Relaxed point defects in KAg2TaS4 (Ama2)

Each is one defect in a periodic cell, named by the atoms that it adds and removes. Nearby atoms may have rearranged, and its site needn't be the most stable one. Unless it was free, the lattice is the bulk crystal's, which may come from another functional.

P in place of one S atom (Ag12K6PS23Ta6, charge -1), loosely relaxed in r2SCAN:
48
Lattice="-7.9566 0 5.9712 0 9.5201 -2.9856 -7.9566 0 -11.9423" pbc="T T T"
S -8.06 7.323 -13.516
Ag -10.103 7.321 -11.971
Ag -8.004 0.08 -11.55
S -7.966 2.399 -10.613
S -10.435 5.474 -10.253
K -5.864 6.259 -10.293
S -10.104 9.269 -10.319
Ag -5.966 2.035 -8.99
Ta -10.184 7.355 -8.995
Ag -7.908 9.42 -8.944
Ag -4.007 9.402 -8.909
S -8.203 7.123 -7.842
S -3.715 7.154 -7.708
S -11.995 7.426 -7.558
P -5.947 0.16 -7.404
K -9.362 3.541 -7.412
S -14.229 4.194 -7.351
S -14.018 0.395 -7.273
S -5.974 4.035 -7.306
Ta -5.936 2.105 -6.026
Ta -14.067 2.362 -6.025
Ag -9.968 7.276 -6.021
Ag -11.994 0.197 -5.648
S -12.128 2.56 -4.794
S -3.974 2.188 -4.748
S -7.818 2.159 -4.646
S -9.836 9.207 -4.368
S -9.699 5.42 -4.312
S -1.935 9.209 -4.346
K -6.232 5.645 -4.223
Ag -5.829 2.195 -3.035
Ta -9.773 7.304 -3.034
Ta -1.9 7.287 -3.032
Ag -3.961 9.42 -2.723
S -3.88 7.084 -1.865
S -7.868 7.287 -1.714
S -5.872 0.269 -1.386
K -10.542 3.644 -1.4
S -5.623 4.062 -1.306
K -2.135 3.6 -1.179
Ta -5.831 2.183 -0.054
Ag -9.764 7.27 -0.036
Ag -7.88 0.05 0.211
S -7.804 2.376 1.122
S -4.015 2.136 1.382
S -9.635 5.412 1.679
K -6.046 5.961 1.8
Ag -6.048 2.267 2.939

P in place of one S atom (Ag12K6PS23Ta6, charge +1), loosely relaxed in r2SCAN:
48
Lattice="-7.9566 0 5.9712 0 9.5201 -2.9856 -7.9566 0 -11.9423" pbc="T T T"
S -7.911 7.417 -13.616
Ag -9.787 7.338 -11.918
Ag -7.878 0.148 -11.774
S -7.706 2.476 -10.803
K -6.25 5.811 -10.376
S -9.74 5.44 -10.213
S -9.611 9.24 -10.221
Ag -5.925 2.162 -9.033
Ta -9.824 7.299 -8.924
Ag -7.489 9.211 -8.735
Ag -4.497 9.189 -8.736
S -11.831 7.27 -7.805
P -5.988 0.282 -7.558
S -3.944 7.143 -7.483
S -13.791 0.335 -7.39
S -13.594 4.142 -7.388
S -8.05 7.207 -7.429
S -5.965 4.157 -7.338
K -9.872 3.625 -7.172
Ta -13.747 2.277 -6.105
Ta -5.981 2.273 -6.076
Ag -10.136 7.323 -5.936
Ag -11.76 0.058 -5.813
S -4.094 2.149 -4.768
S -7.886 2.158 -4.806
S -11.924 2.291 -4.679
S -10.336 9.226 -4.256
S -1.979 9.298 -4.308
S -10.029 5.427 -4.236
S -1.742 5.492 -4.232
K -6.079 6.111 -4.205
Ag -6.01 2.116 -3.086
Ta -10.089 7.289 -2.951
Ta -1.872 7.387 -2.97
Ag -4.084 9.411 -2.816
S -8.109 7.337 -1.771
S -3.767 7.195 -1.654
S -6.118 0.218 -1.395
K -2.549 3.762 -1.379
S -5.992 4.049 -1.423
K -10.083 3.651 -1.113
Ta -6.026 2.183 -0.117
Ag -9.88 7.365 0.031
Ag -8.209 0.11 0.157
S -4.09 2.227 1.135
S -7.888 2.343 1.241
K -6.223 5.937 1.75
Ag -5.917 2.259 2.873

P in place of one S atom (Ag12K6PS23Ta6, atomic moments summing to 0.6 μB), relaxed in r2SCAN:
48
Lattice="-7.9566 0 5.9712 0 9.5201 -2.9856 -7.9566 0 -11.9423" pbc="T T T"
S -7.945 7.425 -13.601
Ag -9.884 7.355 -11.949
Ag -7.956 0.179 -11.719
S -7.754 2.491 -10.762
S -9.833 5.445 -10.261
S -9.832 9.247 -10.255
K -6.234 5.924 -10.237
Ag -5.956 2.048 -9.002
Ta -9.896 7.304 -8.962
Ag -4.269 9.318 -8.717
Ag -7.739 9.414 -8.704
Ag -11.908 9.505 -8.737
S -11.847 7.213 -7.738
S -3.843 7.13 -7.579
S -8.051 7.209 -7.562
P -5.992 0.203 -7.435
S -13.878 0.34 -7.356
S -5.861 4.097 -7.372
S -13.618 4.141 -7.342
K -10.048 3.544 -7.197
Ta -5.939 2.232 -6.071
Ta -13.796 2.278 -6.057
Ag -10.05 7.309 -5.968
S -7.856 2.283 -4.79
S -4.048 2.172 -4.734
S -11.948 2.252 -4.668
K -6.402 5.896 -4.357
S -9.871 5.426 -4.269
S -10.127 9.231 -4.309
S -1.977 9.284 -4.338
Ag -5.977 2.193 -3.071
Ta -9.959 7.308 -2.992
Ta -1.869 7.37 -3.004
Ag -4.065 9.407 -2.821
S -8.008 7.34 -1.756
S -3.787 7.149 -1.736
S -6.053 0.272 -1.403
S -5.898 4.087 -1.37
K -2.446 3.707 -1.339
K -10.315 3.655 -1.21
Ta -5.966 2.206 -0.09
Ag -9.829 7.345 -0.004
Ag -8.094 0.117 0.179
S -4.042 2.207 1.19
S -7.841 2.366 1.245
S -9.636 5.484 1.706
K -6.153 5.967 1.787
Ag -5.911 2.26 2.908

P in place of one S atom (Ag12K6PS23Ta6, charge +3), relaxed in r2SCAN:
48
Lattice="-7.9566 0 5.9712 0 9.5201 -2.9856 -7.9566 0 -11.9423" pbc="T T T"
Ag -8.03 9.507 -14.541
S -8.042 7.199 -13.659
Ag -9.9 7.389 -11.952
K -6.26 6.222 -10.79
S -7.957 2.282 -10.649
S -9.652 5.493 -10.297
S -10.221 9.24 -10.258
Ta -9.896 7.311 -8.976
Ag -6.219 2.092 -8.908
Ag -12.157 9.263 -8.418
K -10.651 3.538 -7.785
S -7.883 7.544 -7.836
S -11.662 6.983 -7.534
S -5.812 0.064 -7.365
S -13.987 0.199 -7.221
P -7.002 3.701 -7.172
S -13.873 3.978 -7.243
Ag -8.158 0.181 -5.979
Ta -5.873 1.892 -6.033
Ag -9.621 7.296 -5.999
Ta -13.959 2.131 -5.94
S -8.085 2.645 -5.653
S -3.946 2.312 -4.885
S -12.182 2.084 -4.46
S -9.363 5.443 -4.305
S -2.019 5.439 -4.314
S -9.782 9.215 -4.298
S -2.031 9.245 -4.256
K -5.922 6.21 -4.11
Ta -9.682 7.271 -3.005
Ta -2.025 7.282 -3.003
Ag -5.341 2.145 -2.933
Ag -11.775 9.36 -2.708
Ag -4.023 9.473 -2.615
S -11.668 7.02 -1.831
S -3.878 7.193 -1.631
S -7.896 7.358 -1.531
S -5.751 4.081 -1.381
S -5.94 0.318 -1.339
K -9.445 3.757 -1.294
K -2.128 3.644 -1.214
Ta -5.886 2.253 -0.026
Ag -9.937 7.384 -0.006
Ag -7.924 0.112 0.416
S -7.805 2.45 1.246
S -4.037 2.244 1.358
K -6.362 6.119 1.397
Ag -6.005 2.097 2.997

P in place of one S atom (Ag12K6PS23Ta6, charge +2, atomic moments summing to 0.7 μB), relaxed in r2SCAN:
48
Lattice="-7.9566 0 5.9712 0 9.5201 -2.9856 -7.9566 0 -11.9423" pbc="T T T"
Ag -8.032 9.506 -14.603
S -8.053 7.198 -13.647
Ag -9.953 7.337 -11.953
K -6.314 6.243 -10.784
S -7.972 2.287 -10.658
S -9.684 5.481 -10.259
S -10.236 9.24 -10.291
Ta -9.91 7.335 -8.976
Ag -6.22 2.263 -8.885
Ag -12.126 9.34 -8.412
S -7.903 7.569 -7.828
K -10.611 3.52 -7.719
S -11.691 7.031 -7.542
S -5.842 0.065 -7.447
S -13.964 0.227 -7.227
S -13.881 4.011 -7.236
P -6.902 3.795 -7.042
Ag -8.15 0.193 -6.053
Ta -5.84 1.871 -6.06
Ag -9.646 7.285 -6.004
Ta -13.976 2.158 -5.933
S -7.999 2.647 -5.551
S -3.911 2.187 -4.874
S -12.183 2.166 -4.466
S -9.329 5.431 -4.312
S -2.012 5.396 -4.294
S -9.795 9.19 -4.3
S -2.036 9.203 -4.301
K -5.929 6.195 -4.111
Ta -9.679 7.246 -3.007
Ta -2.021 7.265 -3.006
Ag -5.329 2.169 -2.927
Ag -11.834 9.26 -2.77
Ag -3.995 9.483 -2.628
S -11.677 6.928 -1.865
S -3.899 7.182 -1.664
S -7.901 7.354 -1.526
S -5.778 4.085 -1.371
S -5.931 0.319 -1.337
K -9.477 3.735 -1.277
K -2.061 3.627 -1.175
Ta -5.887 2.248 -0.02
Ag -9.977 7.301 -0.019
Ag -7.931 0.105 0.385
S -7.802 2.431 1.255
S -4.026 2.258 1.351
K -6.374 6.155 1.426
Ag -5.979 2.135 3.001
